Relaxed surfaces of Tl3NdSe3 (P21/m)

Miller indices refer to the conventional cell with roughly a = 9.1 Å, b = 4.3 Å, c = 12.6 Å, beta = 93.8°. A slab's termination, or an adsorbate's site, needn't be the most stable one. Unless it was free, the lattice is the bulk crystal's, which may come from another functional.

A (001) slab (2 Nd, 6 Se and 6 Tl atoms), relaxed in r2SCAN+rVV10:
14
Lattice="4.2912 0 0 0 8.872 0 0 0 24.9316" pbc="T T F"
Tl 3.218 4.704 7.9
Se 1.073 6.815 8.104
Tl 3.218 0.049 8.242
Tl 1.073 2.122 10.65
Se 3.218 4.573 10.942
Nd 1.073 6.629 11.005
Se 3.218 8.612 11.285
Se 1.073 2.269 13.647
Nd 3.218 4.253 13.927
Se 1.073 6.308 13.989
Tl 3.218 8.759 14.281
Tl 1.073 1.96 16.69
Se 3.218 4.067 16.828
Tl 1.073 6.177 17.032

A (102) slab (6 Nd, 18 Se and 18 Tl atoms), relaxed in r2SCAN+rVV10:
42
Lattice="4.2912 0 0 0 23.1523 0 0 0 33.6114" pbc="T T F"
Tl 3.218 2.08 7.848
Tl 1.073 21.472 9.111
Se 1.073 3.685 9.18
Se 3.218 0.222 10.333
Tl 3.218 5.412 10.415
Nd 1.073 1.968 11.551
Se 1.073 19.918 11.561
Tl 3.218 9.567 12.534
Se 3.218 3.509 12.787
Nd 3.218 21.51 12.75
Tl 1.073 5.902 13.566
Se 1.073 11.258 13.811
Se 1.073 0.134 13.86
Tl 1.073 18.207 14.018
Tl 3.218 13.003 15.014
Se 3.218 7.854 15.059
Se 3.218 19.989 15.203
Tl 3.218 1.992 15.411
Se 1.073 4.426 16.164
Nd 1.073 9.591 16.194
Tl 1.073 21.59 16.577
Tl 3.218 17.145 17.034
Nd 3.218 5.992 17.418
Se 3.218 11.157 17.447
Tl 1.073 13.591 18.2
Se 1.073 18.746 18.408
Tl 1.073 2.58 18.598
Se 1.073 7.729 18.552
Tl 3.218 20.529 19.593
Se 3.218 4.325 19.801
Se 3.218 15.449 19.751
Tl 3.218 9.681 20.045
Se 1.073 12.073 20.825
Nd 1.073 17.226 20.861
Tl 1.073 6.016 21.077
Nd 3.218 13.615 22.06
Se 3.218 18.817 22.05
Tl 1.073 10.171 23.197
Se 1.073 15.361 23.279
Se 3.218 11.898 24.431
Tl 3.218 17.264 24.5
Tl 1.073 13.503 25.764

A (100) slab (4 Nd, 12 Se and 12 Tl atoms), relaxed in r2SCAN+rVV10:
28
Lattice="4.2912 0 0 0 12.2423 0 0 0 31.3396" pbc="T T F"
Tl 1.073 6.51 7.945
Se 1.073 3.601 8.347
Tl 1.073 0.667 8.725
Tl 3.218 10.063 9.883
Se 3.218 6.78 10.16
Nd 3.218 3.772 10.321
Se 3.218 0.923 10.87
Se 1.073 9.906 11.989
Nd 1.073 7.002 12.259
Se 1.073 4.068 12.401
Tl 1.073 0.955 12.972
Tl 3.218 10.166 14.079
Se 3.218 7.121 14.238
Tl 3.218 4.133 14.792
Tl 1.073 8.109 16.548
Se 1.073 5.121 17.102
Tl 1.073 2.077 17.261
Tl 3.218 11.287 18.367
Se 3.218 8.175 18.938
Nd 3.218 5.241 19.08
Se 3.218 2.336 19.351
Se 1.073 11.32 20.47
Nd 1.073 8.47 21.018
Se 1.073 5.463 21.179
Tl 1.073 2.18 21.456
Tl 3.218 11.575 22.615
Se 3.218 8.641 22.993
Tl 3.218 5.732 23.394

A (101) slab (4 Nd, 12 Se and 12 Tl atoms), relaxed in r2SCAN+rVV10:
28
Lattice="4.2912 0 0 0 16.2555 0 0 0 29.5595" pbc="T T F"
Tl 3.218 5.287 7.916
Tl 1.073 1.321 8.026
Se 3.218 2.775 9.75
Se 1.073 6.433 9.66
Se 1.073 15.362 9.905
Tl 3.218 7.737 11.335
Nd 1.073 4.098 11.425
Nd 3.218 0.279 11.506
Tl 1.073 13.001 11.746
Se 3.218 5.215 13.05
Se 1.073 1.652 13.089
Se 3.218 14.352 13.405
Tl 3.218 11.103 14.367
Tl 1.073 7.341 14.481
Tl 3.218 2.976 15.079
Tl 1.073 15.469 15.193
Se 1.073 12.221 16.155
Se 1.073 5.101 16.51
Se 3.218 8.665 16.47
Tl 3.218 13.571 17.814
Nd 3.218 6.218 18.135
Nd 1.073 10.037 18.053
Tl 1.073 2.58 18.224
Se 3.218 11.21 19.654
Se 1.073 7.541 19.81
Se 3.218 3.884 19.899
Tl 3.218 8.996 21.534
Tl 1.073 5.029 21.644

A (201) slab (6 Nd, 18 Se and 18 Tl atoms), relaxed in r2SCAN+rVV10:
42
Lattice="4.2912 0 0 0 27.3773 0 0 0 30.8464" pbc="T T F"
Tl 1.073 3.795 7.921
Tl 3.218 7.674 8.808
Se 1.073 1.183 9.201
Se 3.218 4.775 9.951
Tl 1.073 25.831 10.414
Se 1.073 8.341 10.784
Nd 3.218 1.926 11.042
Nd 1.073 5.637 11.904
Tl 1.073 19.53 11.91
Se 3.218 26.729 12.364
Tl 3.218 23.414 12.545
Tl 3.218 9.178 12.737
Se 1.073 2.857 12.912
Se 1.073 16.86 13.175
Se 3.218 6.302 13.757
Se 3.218 20.421 13.932
Tl 1.073 14.111 14.336
Tl 1.073 27.355 14.38
Se 1.073 23.972 14.562
Nd 3.218 17.611 14.982
Tl 3.218 3.625 15.165
Tl 1.073 7.975 15.681
Nd 1.073 21.366 15.864
Se 3.218 15.005 16.285
Tl 3.218 11.622 16.466
Tl 3.218 24.866 16.51
Se 1.073 18.556 16.915
Se 1.073 5.298 17.089
Se 3.218 22.117 17.672
Se 3.218 8.743 17.935
Tl 1.073 2.422 18.109
Tl 1.073 15.563 18.302
Se 1.073 12.248 18.482
Nd 3.218 5.963 18.942
Tl 3.218 19.447 18.936
Nd 1.073 9.674 19.804
Se 3.218 3.259 20.063
Tl 3.218 13.146 20.432
Se 1.073 6.825 20.895
Se 3.218 10.417 21.645
Tl 1.073 3.926 22.038
Tl 3.218 7.805 22.925
